Relaxed crystal structures

Al2Ge3N4 (R-3m), relaxed in r2SCAN:
{"group": "R-3m", "cell": {"a": 3.054, "c": 40.707}, "sites": [["Al", "6c", 0, 0, 0.2672], ["Ge", "3a", 0, 0, 0], ["Ge", "6c", 0, 0, 0.1362], ["N", "6c", 0, 0, 0.0531], ["N", "6c", 0, 0, 0.2195]]}

Al2Ge3N4 (Cmc21), relaxed in r2SCAN:
{"group": "Cmc2_1", "cell": {"a": 17.686, "b": 5.459, "c": 4.934}, "sites": [["Ge", "4a", 0, 0.0931, 0.4], ["Ge", "8b", 0.114, 0.3335, 0.4932], ["N", "8b", 0.1265, 0.3524, 0.864], ["Al", "8b", 0.2062, 0.1696, -0.0065], ["N", "8b", 0.2043, 0.1616, 0.3772]]}

Al2Ge3N4 (Pca21), relaxed in r2SCAN:
{"group": "Pca2_1", "cell": {"a": 5.442, "b": 17.861, "c": 4.923}, "sites": [["Al", "4a", 0.0851, 0.0441, 0.4974], ["N", "4a", 0.0837, 0.0422, 0.8815], ["Al", "4a", -0.0793, 0.1307, -0.0065], ["N", "4a", -0.0883, 0.1314, 0.3782], ["Ge", "4a", 0.083, 0.2218, 0.4936], ["N", "4a", 0.1011, 0.2105, 0.8656], ["Ge", "4a", -0.153, 0.3352, 0.399], ["Ge", "4a", 0.0753, 0.4519, 0.4766], ["N", "4a", 0.1092, 0.4671, 0.8467]]}

Al2Ge3N4 (P21), relaxed in r2SCAN:
{"group": "P2_1", "cell": {"a": 5.453, "b": 5.053, "c": 26.022, "beta": 90.21}, "sites": [["Al", "2a", 0.0848, 0.5026, 0.0292], ["Al", "2a", 0.4162, 1.0026, 0.0293], ["N", "2a", 0.0854, 0.882, 0.0302], ["N", "2a", 0.4156, 0.382, 0.0301], ["Al", "2a", 0.9165, 1.0026, 0.0894], ["Al", "2a", 0.5866, 0.5026, 0.0892], ["N", "2a", 0.9169, 0.3816, 0.0879], ["N", "2a", 0.5861, 0.8816, 0.088], ["Al", "2a", 0.081, 0.497, 0.1484], ["Al", "2a", 0.4241, 0.997, 0.1484], ["N", "2a", 0.0931, 0.8768, 0.1493], ["N", "2a", 0.412, 0.3768, 0.149], ["Ge", "2a", 0.9179, 0.9996, 0.21], ["Ge", "2a", 0.5889, 0.4993, 0.2096], ["N", "2a", 0.898, 0.3602, 0.2012], ["N", "2a", 0.6088, 0.8603, 0.2013], ["Ge", "2a", 0.0829, 0.9019, 0.297], ["Ge", "2a", 0.4271, 0.4018, 0.296], ["N", "2a", 0.1264, 0.5477, 0.3096], ["N", "2a", 0.3849, 0.0493, 0.3099], ["N", "2a", 0.8886, 0.0454, 0.3491], ["N", "2a", 0.6286, 0.5465, 0.346], ["Ge", "2a", 0.9323, 0.4041, 0.3607], ["Ge", "2a", 0.5805, 0.902, 0.3603], ["Ge", "2a", 0.0832, 0.5365, 0.4461], ["Ge", "2a", 0.4118, 0.8663, 0.4467], ["Ge", "2a", 0.2504, 0.203, 0.5021]]}

GeN (Pbca), relaxed in r2SCAN:
{"group": "Pbca", "cell": {"a": 7.809, "b": 5.567, "c": 5.097}, "sites": [["Ge", "8c", 0.1468, 0.0769, 0.9659], ["N", "8c", 0.1906, 0.126, 0.6139]]}

Al2Ge3N4 (P1), relaxed in r2SCAN:
{"group": "P1", "cell": {"a": 5.458, "b": 5.056, "c": 34.635, "alpha": 87.89, "beta": 87.54, "gamma": 90.4}, "sites": [["Al", "1a", 0.911, 0.998, 0.0222], ["Al", "1a", 0.5792, 0.498, 0.0222], ["N", "1a", 0.9097, 0.3775, 0.0219], ["N", "1a", 0.5799, 0.8776, 0.0219], ["Al", "1a", 0.0672, 0.4867, 0.0664], ["Al", "1a", 0.3989, 0.9867, 0.0664], ["N", "1a", 0.0676, 0.866, 0.0669], ["N", "1a", 0.3973, 0.3659, 0.0669], ["Al", "1a", 0.8857, 0.9753, 0.1115], ["Al", "1a", 0.5557, 0.4752, 0.1114], ["N", "1a", 0.8858, 0.3545, 0.1106], ["N", "1a", 0.5553, 0.8544, 0.1106], ["Al", "1a", 0.0368, 0.4586, 0.156], ["Al", "1a", 0.3801, 0.9582, 0.1561], ["N", "1a", 0.0485, 0.8383, 0.1565], ["N", "1a", 0.3672, 0.3378, 0.1565], ["N", "1a", 0.8418, 0.312, 0.1959], ["N", "1a", 0.5525, 0.8114, 0.1959], ["Ge", "1a", 0.8604, 0.9496, 0.2022], ["Ge", "1a", 0.531, 0.4485, 0.2021], ["Ge", "1a", 0.0064, 0.8368, 0.2674], ["Ge", "1a", 0.35, 0.3371, 0.2673], ["N", "1a", 0.0489, 0.4829, 0.2779], ["N", "1a", 0.3025, 0.9831, 0.2783], ["N", "1a", 0.7966, 0.9739, 0.305], ["N", "1a", 0.5411, 0.4747, 0.3046], ["Ge", "1a", 0.8389, 0.3256, 0.3152], ["Ge", "1a", 0.4914, 0.8242, 0.3154], ["Ge", "1a", 0.9717, 0.3819, 0.3815], ["Ge", "1a", 0.3215, 0.8816, 0.382], ["N", "1a", 0.0127, 0.7354, 0.3914], ["N", "1a", 0.2762, 0.2382, 0.3898], ["N", "1a", 0.766, 0.2288, 0.42], ["N", "1a", 0.5022, 0.7296, 0.4217], ["Ge", "1a", 0.8094, 0.8692, 0.4303], ["Ge", "1a", 0.4574, 0.3676, 0.4292], ["Ge", "1a", 0.9489, 0.8808, 0.4969], ["Ge", "1a", 0.2874, 0.2156, 0.4923], ["Ge", "1a", 0.6036, 0.0665, 0.534], ["Ge", "1a", 0.1336, 0.5355, 0.5356], ["Ge", "1a", 0.8371, 0.3139, 0.5782], ["Ge", "1a", 0.3675, 0.7839, 0.5795], ["Ge", "1a", 0.6826, 0.6344, 0.6213], ["Ge", "1a", 0.0228, 0.9686, 0.6169], ["Al", "1a", 0.0915, 0.5094, 0.9773], ["Al", "1a", 0.4233, 0.0094, 0.9773], ["N", "1a", 0.092, 0.8888, 0.9777], ["N", "1a", 0.4218, 0.3888, 0.9777], ["Al", "1a", 0.9353, 0.0206, 0.9331], ["Al", "1a", 0.6036, 0.5206, 0.9331], ["N", "1a", 0.9341, 0.4001, 0.9327], ["N", "1a", 0.6043, 0.9002, 0.9326], ["Al", "1a", 0.1167, 0.532, 0.8881], ["Al", "1a", 0.4467, 0.0322, 0.888], ["N", "1a", 0.1158, 0.9108, 0.889], ["N", "1a", 0.4463, 0.4109, 0.889], ["Al", "1a", 0.9655, 0.0377, 0.8435], ["Al", "1a", 0.6223, 0.5381, 0.8436], ["N", "1a", 0.9527, 0.4175, 0.8431], ["N", "1a", 0.6342, 0.918, 0.8429], ["N", "1a", 0.1596, 0.911, 0.8036], ["N", "1a", 0.4484, 0.4114, 0.8039], ["Ge", "1a", 0.1417, 0.5512, 0.7975], ["Ge", "1a", 0.4708, 0.053, 0.7972], ["Ge", "1a", 0.9957, 0.4712, 0.7325], ["Ge", "1a", 0.6526, 0.9716, 0.7319], ["N", "1a", 0.9563, 0.122, 0.7213], ["N", "1a", 0.6971, 0.6192, 0.723], ["N", "1a", 0.2059, 0.6261, 0.6947], ["N", "1a", 0.4672, 0.1249, 0.6929], ["Ge", "1a", 0.1621, 0.984, 0.6835], ["Ge", "1a", 0.5124, 0.4858, 0.6846]]}

Al2Ge3N4 (P21/m), relaxed in r2SCAN:
{"group": "P2_1/m", "cell": {"a": 4.383, "b": 6.174, "c": 17.575, "beta": 95.89}, "sites": [["Ge", "4f", 0.2605, 0.0554, 0.0293], ["Ge", "4f", 0.4809, -0.0005, 0.1612], ["N", "2e", 0.719, 0.25, 0.1736], ["N", "2e", 0.7177, 0.75, 0.1727], ["Al", "2e", 1.0166, 0.25, 0.2546], ["Al", "2e", 1.0152, 0.75, 0.2543], ["N", "4f", 0.2625, -0.0004, 0.252], ["Al", "4f", 0.5522, -0.0001, 0.3418], ["N", "2e", 0.8002, 0.25, 0.3451], ["N", "2e", 0.8002, 0.75, 0.345], ["Ge", "2e", 0.0993, 0.25, 0.4359], ["Ge", "2e", 0.0992, 0.75, 0.4358], ["N", "4f", 0.3162, 0, 0.4215]]}

Al2Ge3N4 (Pca21), relaxed in r2SCAN:
{"group": "Pca2_1", "cell": {"a": 5.439, "b": 35.942, "c": 4.932}, "sites": [["Al", "4a", 0.0783, 0.1514, 0], ["Al", "4a", 0.0839, 0.0646, 0.0039], ["Al", "4a", 0.0838, 0.9783, 0.0039], ["Al", "4a", 0.0845, 0.8919, 0.004], ["Ge", "4a", 0.0712, 0.3649, 0.4777], ["Ge", "4a", 0.0743, 0.4763, 0.8886], ["Ge", "4a", 0.0739, 0.5876, 0.4791], ["Ge", "4a", 0.081, 0.8036, 0.0002], ["Ge", "4a", 0.1447, 0.6949, 0.9204], ["Ge", "4a", 0.151, 0.2538, 0.4151], ["N", "4a", 0.0843, 0.065, 0.3881], ["N", "4a", 0.0841, 0.8925, 0.3877], ["N", "4a", 0.0843, 0.9785, 0.3881], ["N", "4a", 0.089, 0.1515, 0.3842], ["N", "4a", 0.1026, 0.8089, 0.3716], ["N", "4a", 0.1139, 0.5956, 0.8444], ["N", "4a", 0.1149, 0.3733, 0.8448], ["N", "4a", 0.1173, 0.4856, 0.5264]]}
